Relaxed structures from a DFT study of SiH3 adsorbed on bare Rh(111)

They can include metastable forms and reference structures, such as a clean host or a free molecule. Learned potentials proposed many of the starting structures, and made any amorphous part.

A slab (H3Rh64Si), relaxed in r2SCAN+rVV10 with the first 32 atoms held:
68
Lattice="10.7142 0 0 -5.3571 9.2788 0 0 0 23" pbc="T T F"
Rh 0 1.546 5
Rh 2.679 1.546 5
Rh 5.357 1.546 5
Rh 8.036 1.546 5
Rh -1.339 3.866 5
Rh 1.339 3.866 5
Rh 4.018 3.866 5
Rh 6.696 3.866 5
Rh -2.679 6.186 5
Rh 0 6.186 5
Rh 2.679 6.186 5
Rh 5.357 6.186 5
Rh -4.018 8.506 5
Rh -1.339 8.506 5
Rh 1.339 8.506 5
Rh 4.018 8.506 5
Rh 1.339 0.773 7.187
Rh 4.018 0.773 7.187
Rh 6.696 0.773 7.187
Rh 9.375 0.773 7.187
Rh 0 3.093 7.187
Rh 2.679 3.093 7.187
Rh 5.357 3.093 7.187
Rh 8.036 3.093 7.187
Rh -1.339 5.413 7.187
Rh 1.339 5.413 7.187
Rh 4.018 5.413 7.187
Rh 6.696 5.413 7.187
Rh -2.679 7.732 7.187
Rh 0 7.732 7.187
Rh 2.679 7.732 7.187
Rh 5.357 7.732 7.187
Rh 2.668 0.004 9.332
Rh 8.035 0.005 9.335
Rh 10.711 0.002 9.338
Rh 1.337 2.319 9.338
Rh 4.02 2.312 9.337
Rh 6.688 2.312 9.336
Rh 9.371 2.319 9.341
Rh -0.005 4.637 9.321
Rh 5.351 4.643 9.331
Rh -2.678 4.652 9.336
Rh 2.671 4.65 9.335
Rh -4.012 6.962 9.338
Rh 1.327 6.97 9.35
Rh 4.006 6.963 9.336
Rh -1.334 6.97 9.351
Rh -0.004 9.267 9.355
Rh -0.01 1.57 11.484
Rh 2.66 1.583 11.518
Rh 5.345 1.594 11.494
Rh 8.026 1.581 11.519
Rh -1.349 3.876 11.483
Rh 1.333 3.871 11.482
Rh 4.01 3.875 11.482
Rh 6.693 3.871 11.481
Rh -2.708 6.169 11.498
Rh 2.692 6.166 11.5
Rh 5.349 6.19 11.485
Rh -4.055 8.507 11.517
Rh 4.039 8.498 11.52
Rh -0.003 6.138 11.562
Rh -1.372 8.527 11.617
Rh 1.353 8.52 11.608
H -2.671 9.271 12.543
H 2.688 9.271 12.529
Si -0.013 7.686 13.241
H -0.013 7.673 14.731

A slab (H3Rh64Si), relaxed in r2SCAN+rVV10 with the first 32 atoms held:
68
Lattice="10.7142 0 0 -5.3571 9.2788 0 0 0 23" pbc="T T F"
Rh 0 1.546 5
Rh 2.679 1.546 5
Rh 5.357 1.546 5
Rh 8.036 1.546 5
Rh -1.339 3.866 5
Rh 1.339 3.866 5
Rh 4.018 3.866 5
Rh 6.696 3.866 5
Rh -2.679 6.186 5
Rh 0 6.186 5
Rh 2.679 6.186 5
Rh 5.357 6.186 5
Rh -4.018 8.506 5
Rh -1.339 8.506 5
Rh 1.339 8.506 5
Rh 4.018 8.506 5
Rh 1.339 0.773 7.187
Rh 4.018 0.773 7.187
Rh 6.696 0.773 7.187
Rh 9.375 0.773 7.187
Rh 0 3.093 7.187
Rh 2.679 3.093 7.187
Rh 5.357 3.093 7.187
Rh 8.036 3.093 7.187
Rh -1.339 5.413 7.187
Rh 1.339 5.413 7.187
Rh 4.018 5.413 7.187
Rh 6.696 5.413 7.187
Rh -2.679 7.732 7.187
Rh 0 7.732 7.187
Rh 2.679 7.732 7.187
Rh 5.357 7.732 7.187
Rh 5.364 0.004 9.343
Rh 10.702 0.008 9.334
Rh 1.327 2.317 9.338
Rh 4.026 2.315 9.336
Rh 6.697 2.312 9.343
Rh 9.369 2.313 9.347
Rh -0.008 4.644 9.336
Rh 5.359 4.64 9.336
Rh 8.033 4.636 9.342
Rh 2.675 4.652 9.338
Rh -1.337 6.963 9.343
Rh 1.342 6.968 9.347
Rh 4.005 6.966 9.334
Rh 6.694 6.961 9.333
Rh -2.678 9.277 9.336
Rh 8.027 0.005 9.362
Rh 0.026 1.552 11.495
Rh 2.67 1.554 11.485
Rh 5.311 1.573 11.494
Rh -1.319 3.892 11.513
Rh 1.338 3.867 11.481
Rh 4.007 3.87 11.485
Rh 6.656 3.896 11.518
Rh -2.7 6.198 11.489
Rh -0.012 6.155 11.513
Rh 2.687 6.161 11.495
Rh 5.355 6.186 11.49
Rh -4.019 8.507 11.49
Rh -1.385 8.525 11.518
Rh 8.031 1.591 11.591
Rh 1.298 8.488 11.591
Rh 4.084 8.468 11.552
H 8.025 3.108 12.529
H -0.022 7.735 12.528
Si 2.721 9.254 13.199
H 2.727 9.251 14.691

A slab (H3Rh64Si), relaxed in r2SCAN+rVV10 with the first 32 atoms held:
68
Lattice="10.7142 0 0 -5.3571 9.2788 0 0 0 23" pbc="T T F"
Rh 0 1.546 5
Rh 2.679 1.546 5
Rh 5.357 1.546 5
Rh 8.036 1.546 5
Rh -1.339 3.866 5
Rh 1.339 3.866 5
Rh 4.018 3.866 5
Rh 6.696 3.866 5
Rh -2.679 6.186 5
Rh 0 6.186 5
Rh 2.679 6.186 5
Rh 5.357 6.186 5
Rh -4.018 8.506 5
Rh -1.339 8.506 5
Rh 1.339 8.506 5
Rh 4.018 8.506 5
Rh 1.339 0.773 7.187
Rh 4.018 0.773 7.187
Rh 6.696 0.773 7.187
Rh 9.375 0.773 7.187
Rh 0 3.093 7.187
Rh 2.679 3.093 7.187
Rh 5.357 3.093 7.187
Rh 8.036 3.093 7.187
Rh -1.339 5.413 7.187
Rh 1.339 5.413 7.187
Rh 4.018 5.413 7.187
Rh 6.696 5.413 7.187
Rh -2.679 7.732 7.187
Rh 0 7.732 7.187
Rh 2.679 7.732 7.187
Rh 5.357 7.732 7.187
Rh -0.001 0.001 9.334
Rh 8.033 0.004 9.34
Rh -1.34 2.321 9.334
Rh 1.329 2.329 9.342
Rh 4.01 2.323 9.331
Rh 6.699 2.331 9.337
Rh 2.666 4.641 9.337
Rh 5.363 4.642 9.339
Rh 1.341 6.964 9.321
Rh 4.018 6.96 9.339
Rh 6.687 6.965 9.332
Rh -2.679 9.274 9.339
Rh -0.01 9.272 9.335
Rh -2.668 4.647 9.356
Rh -0.011 4.647 9.352
Rh -1.345 6.947 9.35
Rh -0.005 1.517 11.506
Rh 2.683 1.545 11.488
Rh 5.351 1.548 11.481
Rh 8.013 1.55 11.489
Rh 6.661 3.844 11.499
Rh 1.378 3.867 11.527
Rh 4.01 3.868 11.482
Rh 2.67 6.191 11.483
Rh 5.313 6.184 11.52
Rh -4.04 8.54 11.513
Rh -1.339 8.54 11.5
Rh 1.328 8.511 11.483
Rh 3.989 8.516 11.486
Rh -1.362 3.846 11.62
Rh -2.727 6.209 11.613
Rh 0.035 6.229 11.564
H -0.044 3.037 12.518
H -4.012 6.962 12.546
Si -1.325 5.48 13.236
H -1.282 5.463 14.726

A slab (H3Rh64Si), relaxed in r2SCAN+rVV10 with the first 32 atoms held:
68
Lattice="10.7142 0 0 -5.3571 9.2788 0 0 0 23" pbc="T T F"
Rh 0 1.546 5
Rh 2.679 1.546 5
Rh 5.357 1.546 5
Rh 8.036 1.546 5
Rh -1.339 3.866 5
Rh 1.339 3.866 5
Rh 4.018 3.866 5
Rh 6.696 3.866 5
Rh -2.679 6.186 5
Rh 0 6.186 5
Rh 2.679 6.186 5
Rh 5.357 6.186 5
Rh -4.018 8.506 5
Rh -1.339 8.506 5
Rh 1.339 8.506 5
Rh 4.018 8.506 5
Rh 1.339 0.773 7.187
Rh 4.018 0.773 7.187
Rh 6.696 0.773 7.187
Rh 9.375 0.773 7.187
Rh 0 3.093 7.187
Rh 2.679 3.093 7.187
Rh 5.357 3.093 7.187
Rh 8.036 3.093 7.187
Rh -1.339 5.413 7.187
Rh 1.339 5.413 7.187
Rh 4.018 5.413 7.187
Rh 6.696 5.413 7.187
Rh -2.679 7.732 7.187
Rh 0 7.732 7.187
Rh 2.679 7.732 7.187
Rh 5.357 7.732 7.187
Rh 0.007 0.004 9.343
Rh 5.345 0.008 9.334
Rh -1.331 2.315 9.336
Rh 1.34 2.311 9.343
Rh 4.012 2.313 9.347
Rh 6.684 2.317 9.338
Rh 0.002 4.64 9.336
Rh 2.676 4.636 9.342
Rh 5.349 4.644 9.336
Rh -2.682 4.652 9.338
Rh -4.015 6.968 9.348
Rh -1.352 6.965 9.334
Rh 1.337 6.96 9.333
Rh 4.02 6.963 9.343
Rh 2.679 9.277 9.336
Rh 2.671 0.004 9.362
Rh -0.047 1.573 11.494
Rh 5.383 1.551 11.495
Rh 8.027 1.554 11.485
Rh -1.35 3.87 11.485
Rh 1.3 3.896 11.519
Rh 4.039 3.891 11.513
Rh 6.695 3.867 11.481
Rh -2.67 6.161 11.495
Rh -0.001 6.185 11.49
Rh 2.658 6.198 11.489
Rh 5.346 6.155 11.513
Rh 1.339 8.507 11.49
Rh 3.973 8.525 11.519
Rh 2.674 1.59 11.591
Rh -4.058 8.488 11.591
Rh -1.272 8.467 11.551
H 2.669 3.109 12.531
H 5.337 7.732 12.529
Si -2.633 9.252 13.2
H -2.628 9.249 14.691

A slab (H3Rh64Si), relaxed in rev-vdW-DF2 with the first 32 atoms held:
68
Lattice="10.7806 0 0 -5.3903 9.3363 0 0 0 23.1426" pbc="T T F"
Rh 0 1.556 5.031
Rh 2.696 1.556 5.031
Rh 5.39 1.556 5.031
Rh 8.086 1.556 5.031
Rh -1.347 3.89 5.031
Rh 1.347 3.89 5.031
Rh 4.043 3.89 5.031
Rh 6.737 3.89 5.031
Rh -2.696 6.224 5.031
Rh 0 6.224 5.031
Rh 2.696 6.224 5.031
Rh 5.39 6.224 5.031
Rh -4.043 8.559 5.031
Rh -1.347 8.559 5.031
Rh 1.347 8.559 5.031
Rh 4.043 8.559 5.031
Rh 1.347 0.778 7.232
Rh 4.043 0.778 7.232
Rh 6.737 0.778 7.232
Rh 9.433 0.778 7.232
Rh 0 3.112 7.232
Rh 2.696 3.112 7.232
Rh 5.39 3.112 7.232
Rh 8.086 3.112 7.232
Rh -1.347 5.447 7.232
Rh 1.347 5.447 7.232
Rh 4.043 5.447 7.232
Rh 6.738 5.447 7.232
Rh -2.696 7.78 7.232
Rh 0 7.78 7.232
Rh 2.696 7.78 7.232
Rh 5.39 7.78 7.232
Rh 0.005 0.004 9.405
Rh 2.687 0.005 9.421
Rh 5.378 0.008 9.395
Rh 8.084 -0.001 9.396
Rh -1.343 2.331 9.396
Rh 1.346 2.328 9.404
Rh 4.036 2.328 9.409
Rh 6.726 2.333 9.398
Rh -2.7 4.679 9.398
Rh 0 4.669 9.396
Rh 2.692 4.667 9.403
Rh 5.382 4.673 9.397
Rh -4.041 7.011 9.409
Rh -1.361 7.008 9.395
Rh 1.344 7.005 9.393
Rh 4.042 7.006 9.403
Rh -0.047 1.583 11.567
Rh 5.415 1.561 11.568
Rh 8.076 1.564 11.557
Rh -1.359 3.894 11.557
Rh 1.308 3.919 11.59
Rh 4.063 3.915 11.585
Rh 6.736 3.892 11.554
Rh -2.687 6.2 11.568
Rh -0.002 6.223 11.562
Rh 2.674 6.236 11.562
Rh 5.379 6.195 11.585
Rh -1.283 8.521 11.62
Rh 1.347 8.561 11.562
Rh 3.998 8.578 11.59
Rh 2.69 1.601 11.656
Rh -4.085 8.541 11.656
H 2.684 3.132 12.61
H 5.367 7.779 12.608
Si -2.654 9.312 13.281
H -2.648 9.309 14.783

A slab (H3Rh64Si), relaxed in vdW-DF2 with the first 32 atoms held:
68
Lattice="11.1738 0 0 -5.5869 9.6768 0 0 0 23.9867" pbc="T T F"
Rh 0 1.612 5.214
Rh 2.794 1.612 5.214
Rh 5.587 1.612 5.214
Rh 8.381 1.612 5.214
Rh -1.396 4.032 5.214
Rh 1.396 4.032 5.214
Rh 4.19 4.032 5.214
Rh 6.983 4.032 5.214
Rh -2.794 6.451 5.214
Rh 0 6.451 5.214
Rh 2.794 6.451 5.214
Rh 5.587 6.451 5.214
Rh -4.19 8.871 5.214
Rh -1.396 8.871 5.214
Rh 1.396 8.871 5.214
Rh 4.19 8.871 5.214
Rh 1.396 0.806 7.495
Rh 4.19 0.806 7.495
Rh 6.983 0.806 7.495
Rh 9.777 0.806 7.495
Rh 0 3.226 7.495
Rh 2.794 3.226 7.495
Rh 5.587 3.226 7.495
Rh 8.381 3.226 7.495
Rh -1.396 5.645 7.495
Rh 1.396 5.645 7.495
Rh 4.19 5.645 7.495
Rh 6.983 5.645 7.495
Rh -2.794 8.064 7.495
Rh 0 8.064 7.495
Rh 2.794 8.064 7.495
Rh 5.587 8.064 7.495
Rh 0.008 0.004 9.743
Rh 5.572 0.009 9.732
Rh -1.391 2.416 9.732
Rh 1.397 2.41 9.743
Rh 4.182 2.412 9.747
Rh 6.971 2.418 9.734
Rh 0.001 4.839 9.735
Rh 2.79 4.835 9.742
Rh 5.577 4.844 9.736
Rh -2.799 4.85 9.734
Rh -4.188 7.269 9.747
Rh -1.412 7.266 9.732
Rh 1.393 7.26 9.73
Rh 4.192 7.262 9.742
Rh 2.794 9.676 9.735
Rh 2.784 0.005 9.767
Rh -0.053 1.644 11.98
Rh 5.62 1.618 11.981
Rh 8.372 1.621 11.976
Rh -1.408 4.035 11.976
Rh 6.982 4.033 11.973
Rh 1.348 4.064 12.019
Rh 4.221 4.059 12.01
Rh -2.781 6.42 11.981
Rh 5.579 6.411 12.01
Rh -0.001 6.451 11.982
Rh 2.768 6.466 11.978
Rh 1.397 8.871 11.982
Rh 4.138 8.897 12.019
Rh 2.79 1.659 12.105
Rh -1.321 8.827 12.072
Rh -4.232 8.851 12.105
H 2.779 3.268 12.995
H 5.542 8.055 12.993
Si -2.754 9.654 13.72
H -2.735 9.642 15.213

A slab (H3Rh64Si), relaxed in RPBE with the first 32 atoms held:
68
Lattice="10.8985 0 0 -5.4492 9.4384 0 0 0 23.3956" pbc="T T F"
Rh 0 1.573 5.086
Rh 2.725 1.573 5.086
Rh 5.449 1.573 5.086
Rh 8.174 1.573 5.086
Rh -1.362 3.933 5.086
Rh 1.362 3.933 5.086
Rh 4.087 3.933 5.086
Rh 6.811 3.933 5.086
Rh -2.725 6.292 5.086
Rh 0 6.292 5.086
Rh 2.725 6.292 5.086
Rh 5.449 6.292 5.086
Rh -4.087 8.652 5.086
Rh -1.362 8.652 5.086
Rh 1.362 8.652 5.086
Rh 4.087 8.652 5.086
Rh 1.362 0.786 7.311
Rh 4.087 0.786 7.311
Rh 6.811 0.786 7.311
Rh 9.536 0.786 7.311
Rh 0 3.146 7.311
Rh 2.725 3.146 7.311
Rh 5.449 3.146 7.311
Rh 8.174 3.146 7.311
Rh -1.362 5.506 7.311
Rh 1.362 5.506 7.311
Rh 4.087 5.506 7.311
Rh 6.811 5.506 7.311
Rh -2.725 7.865 7.311
Rh 0 7.865 7.311
Rh 2.725 7.865 7.311
Rh 5.449 7.865 7.311
Rh 0.004 0.006 9.504
Rh 2.715 0.005 9.519
Rh 5.435 0.009 9.494
Rh 8.172 0 9.495
Rh -1.357 2.357 9.495
Rh 1.36 2.353 9.503
Rh 4.079 2.354 9.508
Rh 6.797 2.359 9.498
Rh -2.731 4.732 9.498
Rh -0.001 4.721 9.495
Rh 2.72 4.718 9.502
Rh 5.439 4.725 9.496
Rh -4.086 7.088 9.508
Rh -1.377 7.086 9.494
Rh 1.357 7.082 9.492
Rh 4.085 7.084 9.502
Rh -0.051 1.603 11.688
Rh 5.475 1.579 11.691
Rh 8.163 1.581 11.678
Rh -1.375 3.938 11.678
Rh 6.806 3.936 11.675
Rh 1.322 3.962 11.716
Rh 4.104 3.959 11.71
Rh -2.717 6.267 11.691
Rh -0.004 6.293 11.684
Rh 2.7 6.307 11.683
Rh 5.435 6.265 11.71
Rh 1.36 8.655 11.684
Rh 4.042 8.672 11.716
Rh 2.717 1.62 11.792
Rh -4.133 8.635 11.792
Rh -1.298 8.615 11.752
H 2.712 3.169 12.717
H 5.422 7.864 12.715
Si -2.685 9.415 13.411
H -2.673 9.408 14.917
